Relaxed structures: P-3m1 AgScSe2(10-12) on R-3c ScBO3(10-14)

2 cells of AgScSe2(10-12) on 2 of ScBO3(10-14), with [1-210] along [20-2-1]; the film is strained by +1.2% and −3.6% in the plane and +1.0% along its normal. The learned potential PET-MAD placed the film on the substrate, for up to three pairs of terminations. DFT then relaxed up to 6 Å on each side of the interface, with the rest of the substrate held and the rest of the film rigid, and the same atoms of each slab alone.

The interface (20 Ag, 28 B, 84 O, 48 Sc and 40 Se atoms), relaxed in r2SCAN+rVV10:
220
Lattice="0 7.4911 0 -9.5285 0 0 0 0 56" pbc="T T F"
O -6.341 1.545 6.993
O -1.577 1.545 6.993
O -7.955 5.293 6.992
O -3.191 5.293 6.992
O -8.501 2.392 7.633
O -3.736 2.392 7.633
O -5.796 6.137 7.633
O -1.031 6.137 7.633
B -7.109 2.403 7.695
B -2.344 2.403 7.695
B -7.187 6.149 7.695
B -2.423 6.149 7.695
Sc -4.848 0.556 7.838
Sc -0.084 0.556 7.838
Sc -9.447 4.303 7.836
Sc -4.682 4.303 7.836
O -6.488 3.332 8.549
O -1.724 3.332 8.549
O -7.808 7.076 8.55
O -3.044 7.076 8.55
O -5.448 0.821 9.769
O -0.684 0.821 9.769
O -8.847 4.567 9.768
O -4.083 4.567 9.768
O -8.146 1.714 10.542
O -3.382 1.714 10.542
Sc -7.121 3.569 10.528
Sc -2.356 3.569 10.528
O -6.149 5.46 10.541
O -1.385 5.46 10.541
Sc -7.175 7.315 10.528
Sc -2.411 7.315 10.528
B -9.518 1.711 10.565
B -4.753 1.711 10.565
B -4.778 5.457 10.564
B -0.014 5.457 10.564
O -5.448 2.585 11.36
O -0.684 2.585 11.36
O -8.849 6.331 11.36
O -4.084 6.331 11.36
O -6.457 0.112 12.529
O -1.692 0.112 12.529
O -7.836 3.858 12.529
O -3.072 3.858 12.529
O -8.526 0.989 13.34
B -7.146 0.989 13.34
O -3.761 0.989 13.34
B -2.382 0.989 13.34
Sc -4.764 2.862 13.34
Sc 0 2.862 13.34
B -7.146 4.735 13.34
O -5.767 4.735 13.34
B -2.382 4.735 13.34
O -1.003 4.735 13.34
Sc -4.764 6.608 13.34
Sc 0 6.608 13.34
O -6.457 1.867 14.151
O -1.692 1.867 14.151
O -7.836 5.612 14.151
O -3.072 5.612 14.151
O -8.839 3.142 15.33
O -4.075 3.142 15.33
O -5.454 6.888 15.33
O -0.69 6.888 15.33
O -8.149 0.274 16.141
B -4.764 0.274 16.141
O -3.385 0.274 16.141
B 0 0.274 16.141
Sc -7.146 2.147 16.141
Sc -2.382 2.147 16.141
O -6.144 4.019 16.141
B -4.764 4.019 16.141
O -1.379 4.019 16.141
B 0 4.019 16.141
Sc -7.146 5.892 16.141
Sc -2.382 5.892 16.141
O -5.454 1.151 16.951
O -0.69 1.151 16.951
O -8.839 4.897 16.951
O -4.075 4.897 16.951
O -7.836 2.427 18.13
O -3.072 2.427 18.13
O -6.457 6.172 18.13
O -1.692 6.172 18.13
Sc -4.764 1.431 18.941
Sc 0 1.431 18.941
B -7.146 3.304 18.941
O -5.767 3.304 18.941
B -2.382 3.304 18.941
O -1.003 3.304 18.941
Sc -4.764 5.177 18.941
Sc 0 5.177 18.941
O -8.526 7.049 18.941
B -7.146 7.049 18.941
O -3.761 7.049 18.941
B -2.382 7.049 18.941
O -6.457 0.435 19.752
O -1.692 0.435 19.752
O -7.836 4.181 19.752
O -3.072 4.181 19.752
O -8.836 1.716 20.922
O -4.082 1.712 20.937
O -0.695 5.444 20.926
O -5.453 5.471 20.934
Sc -7.143 0.703 21.717
O -6.15 2.587 21.724
B -4.774 2.592 21.744
O -1.381 2.581 21.741
B -0.004 2.581 21.733
Sc -7.145 4.456 21.721
B -9.525 6.336 21.708
O -8.15 6.336 21.688
Sc -2.404 0.719 21.753
Sc -2.379 4.457 21.755
B -4.762 6.326 21.763
O -3.385 6.326 21.762
O -8.844 3.461 22.544
O -0.687 7.226 22.505
O -4.084 3.469 22.554
O -5.449 7.197 22.587
O -7.826 0.967 23.677
O -6.45 4.712 23.683
O -3.063 0.975 23.761
O -1.722 4.735 23.755
B -7.116 1.86 24.435
O -8.543 5.648 24.38
B -7.173 5.608 24.428
Sc -0.071 0.013 24.478
O -5.743 1.871 24.471
Sc -9.511 3.762 24.502
Sc -4.789 0.01 24.565
B -2.399 1.909 24.558
O -1.013 1.925 24.556
Sc -4.711 3.759 24.556
O -3.766 5.653 24.613
B -2.379 5.658 24.567
O -7.783 2.745 25.237
O -3.115 2.783 25.309
O -6.507 6.456 25.283
O -1.663 6.551 25.289
Se -9.014 0.501 27.133
Se -9.211 4.406 27.187
Ag -2.438 0.168 27.318
Sc -7.321 2.544 27.277
Sc -7.011 6.266 27.31
Ag -2.522 3.965 27.426
Se -5.273 4.227 27.366
Se -5.094 0.589 27.49
Se -1.956 2.269 29.43
Se -1.979 6.048 29.443
Ag -4.838 2.443 29.607
Ag -4.816 6.204 29.603
Sc -0.038 0.433 29.767
Sc -0.071 4.187 29.782
Se -7.661 2.351 29.999
Se -7.623 6.085 30.027
Se -4.426 0.47 31.787
Se -4.426 4.209 31.756
Ag -7.286 0.456 32.092
Sc -2.521 2.328 32.092
Ag -7.286 4.201 32.092
Sc -2.521 6.073 32.092
Se -0.619 0.463 32.4
Se -0.619 4.209 32.4
Se -6.853 2.318 34.162
Se -6.853 6.064 34.162
Sc -4.953 0.455 34.47
Ag -0.189 2.329 34.471
Sc -4.953 4.2 34.47
Ag -0.189 6.074 34.471
Se -3.051 2.336 34.778
Se -3.051 6.082 34.778
Se -9.285 0.446 36.541
Se -9.285 4.191 36.541
Ag -2.62 0.456 36.849
Sc -7.384 2.328 36.849
Ag -2.62 4.201 36.849
Sc -7.384 6.073 36.849
Se -5.482 0.463 37.157
Se -5.482 4.209 37.157
Se -2.188 2.318 38.919
Se -2.188 6.064 38.919
Sc -0.287 0.455 39.227
Ag -5.052 2.329 39.227
Sc -0.287 4.2 39.227
Ag -5.052 6.074 39.227
Se -7.914 2.336 39.535
Se -7.914 6.082 39.535
Se -4.619 0.446 41.298
Se -4.619 4.191 41.298
Ag -7.484 0.456 41.606
Sc -2.719 2.328 41.606
Ag -7.484 4.201 41.606
Sc -2.719 6.073 41.606
Se -0.817 0.463 41.914
Se -0.817 4.209 41.914
Se -7.051 2.318 43.676
Se -7.051 6.064 43.676
Sc -5.151 0.455 43.984
Ag -0.387 2.329 43.984
Sc -5.151 4.2 43.984
Ag -0.387 6.074 43.984
Se -3.249 2.336 44.292
Se -3.249 6.082 44.292
Se -9.524 0.452 45.991
Se -9.524 4.198 45.991
Sc -7.624 2.325 46.408
Sc -7.624 6.071 46.408
Ag -2.829 0.465 46.515
Ag -2.829 4.21 46.515
Se -5.719 0.449 46.622
Se -5.719 4.195 46.622
Ag -4.875 2.321 48.33
Ag -4.875 6.066 48.33
Sc -0.416 0.456 48.563
Sc -0.416 4.202 48.563
Se -2.322 2.326 48.712
Se -2.322 6.072 48.712
Se -8.127 2.325 49.028
Se -8.127 6.07 49.028

The strained slab of P-3m1 AgScSe2(10-12) alone (20 Ag, 20 Sc and 40 Se atoms), relaxed in r2SCAN+rVV10:
80
Lattice="0 7.4911 0 -9.5285 0 0 0 0 35.84" pbc="T T F"
Se -9.134 0.45 6.95
Se -9.134 4.196 6.951
Se -5.43 0.45 7.168
Se -5.436 4.196 7.153
Sc -7.323 2.323 7.376
Sc -7.323 6.068 7.376
Ag -2.942 0.446 7.716
Ag -2.961 4.191 7.734
Se -1.958 2.319 9.342
Se -1.958 6.066 9.342
Ag -4.872 2.31 9.373
Ag -4.872 6.059 9.373
Sc -0.06 0.448 9.578
Sc -0.061 4.193 9.577
Se -7.679 2.321 9.967
Se -7.679 6.066 9.967
Se -4.454 0.443 11.627
Se -4.455 4.188 11.626
Ag -7.314 0.442 11.976
Sc -2.55 2.314 11.975
Ag -7.314 4.188 11.976
Sc -2.55 6.059 11.975
Se -0.648 0.449 12.283
Se -0.648 4.195 12.283
Se -6.882 2.304 14.046
Se -6.882 6.05 14.046
Sc -4.981 0.441 14.354
Ag -0.217 2.315 14.354
Sc -4.981 4.186 14.354
Ag -0.217 6.06 14.354
Se -3.079 2.322 14.662
Se -3.079 6.067 14.662
Se -9.313 0.432 16.424
Se -9.313 4.177 16.424
Ag -2.649 0.442 16.733
Sc -7.413 2.314 16.732
Ag -2.649 4.188 16.733
Sc -7.413 6.059 16.732
Se -5.511 0.449 17.04
Se -5.511 4.195 17.04
Se -2.216 2.304 18.803
Se -2.216 6.05 18.803
Sc -0.316 0.441 19.111
Ag -5.081 2.315 19.111
Sc -0.316 4.186 19.111
Ag -5.081 6.06 19.111
Se -7.942 2.322 19.419
Se -7.942 6.067 19.419
Se -4.648 0.432 21.181
Se -4.648 4.177 21.181
Ag -7.512 0.442 21.489
Sc -2.747 2.314 21.489
Ag -7.512 4.188 21.489
Sc -2.747 6.059 21.489
Se -0.846 0.449 21.797
Se -0.846 4.195 21.797
Se -7.079 2.304 23.56
Se -7.079 6.05 23.56
Sc -5.179 0.441 23.868
Ag -0.415 2.315 23.868
Sc -5.179 4.186 23.868
Ag -0.415 6.06 23.868
Se -3.277 2.322 24.176
Se -3.277 6.067 24.176
Se -0.024 0.438 25.875
Se -0.024 4.184 25.875
Sc -7.652 2.311 26.291
Sc -7.652 6.056 26.291
Ag -2.857 0.451 26.398
Ag -2.857 4.196 26.398
Se -5.748 0.435 26.506
Se -5.748 4.181 26.506
Ag -4.903 2.307 28.213
Ag -4.903 6.052 28.213
Sc -0.445 0.442 28.447
Sc -0.445 4.188 28.447
Se -2.35 2.312 28.595
Se -2.35 6.058 28.595
Se -8.156 2.311 28.911
Se -8.156 6.056 28.911
